Relaxed surfaces of BN (R3m)

Miller indices refer to the conventional cell with roughly a = 2.5 Å, c = 18.9 Å. A slab's termination, or an adsorbate's site, needn't be the most stable one. Unless it was free, the lattice is the bulk crystal's, which may come from another functional.

A (11-20) slab (24 B and 24 N atoms), relaxed in r2SCAN+rVV10:
48
Lattice="4.4073 0 0 1.4691 6.2869 0 0 0 22.086" pbc="T T F"
N 4.485 1.509 6.642
N 1.498 3.612 6.567
N 2.889 5.674 6.637
B 0.176 0.104 6.805
B 1.339 2.205 6.787
B 2.76 4.272 6.81
N 2.231 1.556 7.82
B 3.675 2.089 7.814
N 3.682 3.645 7.828
B 5.131 4.188 7.791
N 5.134 5.752 7.825
B 3.686 6.274 7.806
B 0.009 0 9.147
N 4.41 1.573 9.143
B 1.469 2.099 9.144
N 1.468 3.658 9.13
B 2.938 4.184 9.146
N 2.948 5.756 9.143
N 2.21 1.571 10.401
B 3.679 2.094 10.406
N 3.677 3.655 10.406
B 5.146 4.18 10.4
N 5.146 5.755 10.402
B 3.677 6.282 10.403
N 4.414 1.571 11.685
B 1.475 2.094 11.68
N 1.474 3.655 11.68
B 2.943 4.18 11.686
N 2.942 5.755 11.684
B 1.474 6.282 11.683
B 2.213 0 12.939
N 2.207 1.573 12.943
B 3.673 2.099 12.942
B 5.142 4.184 12.94
N 5.151 5.756 12.943
N 3.672 3.658 12.956
N 4.434 1.556 14.266
B 1.471 2.089 14.272
N 1.479 3.645 14.258
B 2.927 4.188 14.295
N 2.931 5.752 14.261
B 1.483 6.274 14.28
B 2.38 0.104 15.281
B 3.543 2.205 15.299
B 4.963 4.272 15.276
N 2.282 1.509 15.444
N 5.093 5.674 15.449
N 3.702 3.612 15.519

A (10-11) slab (15 B and 15 N atoms), relaxed in r2SCAN+rVV10 with the first 10 atoms held:
30
Lattice="2.5446 0 0 -1.2723 6.3297 0 0 0 23.0914" pbc="T T F"
N 1.272 6.147 9.752
B 1.272 4.583 9.935
N 0 2.076 10.968
B 0 0.512 11.15
N 1.272 4.232 11.455
B 1.272 2.681 11.636
N 1.272 0.073 11.941
B 0 4.838 12.124
N 1.272 2.332 13.156
B 1.272 0.768 13.339
N 0 1.591 6.474
B 1.272 2.33 6.692
B 0 0.261 6.944
N 1.272 3.744 7.019
N 0 5.956 7.452
B 0 4.325 7.565
N 1.272 1.808 8.892
B 1.272 0.328 8.995
N 0 3.998 9.276
B 0 2.445 9.37
N 0 4.461 13.738
B 0 2.898 13.825
B 1.272 5.153 14.047
N 0 0.302 14.124
N 0 2.523 15.514
B 0 0.842 15.682
B 1.272 3.18 15.979
N 1.272 0.333 16.31
N 1.272 4.492 16.579
B 0 5.266 16.583

A (11-20) slab (48 B and 48 N atoms), relaxed in r2SCAN+rVV10:
96
Lattice="6.4563 0 0 -2.0057 8.5834 0 0 0 23.3583" pbc="T T F"
N 1.844 7.945 6.496
N 1.529 0.253 6.577
N 4.165 7.075 6.553
B 2.764 6.847 6.71
B 0.452 7.726 6.651
B -1.853 8.48 6.671
B 4.261 0.622 7.119
N 5.675 0.879 7.198
B -1.395 6.115 7.173
N 0.012 6.442 7.2
B 1.968 1.466 7.309
N 2.314 5.593 7.378
N 3.356 1.608 7.652
N 1.019 2.466 7.794
N 4.668 4.86 7.77
B 0.935 5.518 7.786
B -0.328 2.063 7.872
B 3.287 4.663 7.932
B 3.741 2.358 8.917
N 5.288 2.702 8.982
B 1.388 3.32 8.985
N 2.889 3.699 9.021
B 5.447 4.288 8.96
N 0.531 4.663 8.975
N 1.848 7.924 9.245
N 1.483 0.22 9.32
N 4.174 7.07 9.315
B 0.434 7.742 9.437
B 2.779 6.854 9.458
B -1.877 8.427 9.464
N 3.388 1.548 10.338
B -0.496 2.147 10.34
N 1.031 2.505 10.341
N 4.774 4.85 10.342
B 4.232 0.258 10.405
N 5.76 0.617 10.43
B 1.876 1.199 10.394
B 3.248 4.502 10.357
B 0.874 5.457 10.367
N 2.385 5.795 10.42
B 4.941 6.389 10.426
N 0.017 6.725 10.433
B 3.742 2.378 11.583
N 5.273 2.723 11.595
B 1.377 3.328 11.592
N 2.895 3.683 11.614
B -0.997 4.27 11.593
N 0.531 4.629 11.604
N 1.892 7.974 11.744
N 1.534 0.338 11.755
B 2.739 6.669 11.775
N 4.27 7.014 11.763
B 0.374 7.62 11.766
B -1.999 8.562 11.765
N 3.388 1.503 12.939
B 5.944 2.097 12.932
N 1.02 2.434 12.925
N 4.757 4.909 12.929
B 4.251 0.21 13.002
N 5.777 0.559 13.016
B 1.877 1.166 12.992
B 3.23 4.55 12.954
B 0.873 5.491 12.964
N 2.385 5.839 13.02
B -1.499 6.439 13.019
N 0.028 6.797 13.017
B 3.782 2.562 13.901
B 1.437 3.45 13.921
B -0.874 4.136 13.894
N 5.177 2.779 14.043
N 0.481 4.512 14.039
N 2.85 3.632 14.113
N 1.886 7.99 14.338
N 1.534 0.372 14.383
B 2.738 6.65 14.441
N 4.285 6.994 14.376
B 0.385 7.612 14.373
B 4.444 8.58 14.398
B 4.29 0.372 15.426
B -1.331 6.355 15.486
N 5.671 0.568 15.588
B 1.938 1.226 15.572
N 0.016 6.758 15.565
N 2.353 5.899 15.706
N 3.317 1.301 15.98
B 0.965 5.758 16.049
B -0.392 1.823 16.185
N 1.015 2.151 16.158
B 3.258 4.914 16.239
N 4.672 5.17 16.16
B 3.767 2.556 16.648
B 1.454 3.434 16.707
B -0.85 4.188 16.687
N 5.168 2.783 16.805
N 0.527 4.544 16.782
N 2.847 3.653 16.863
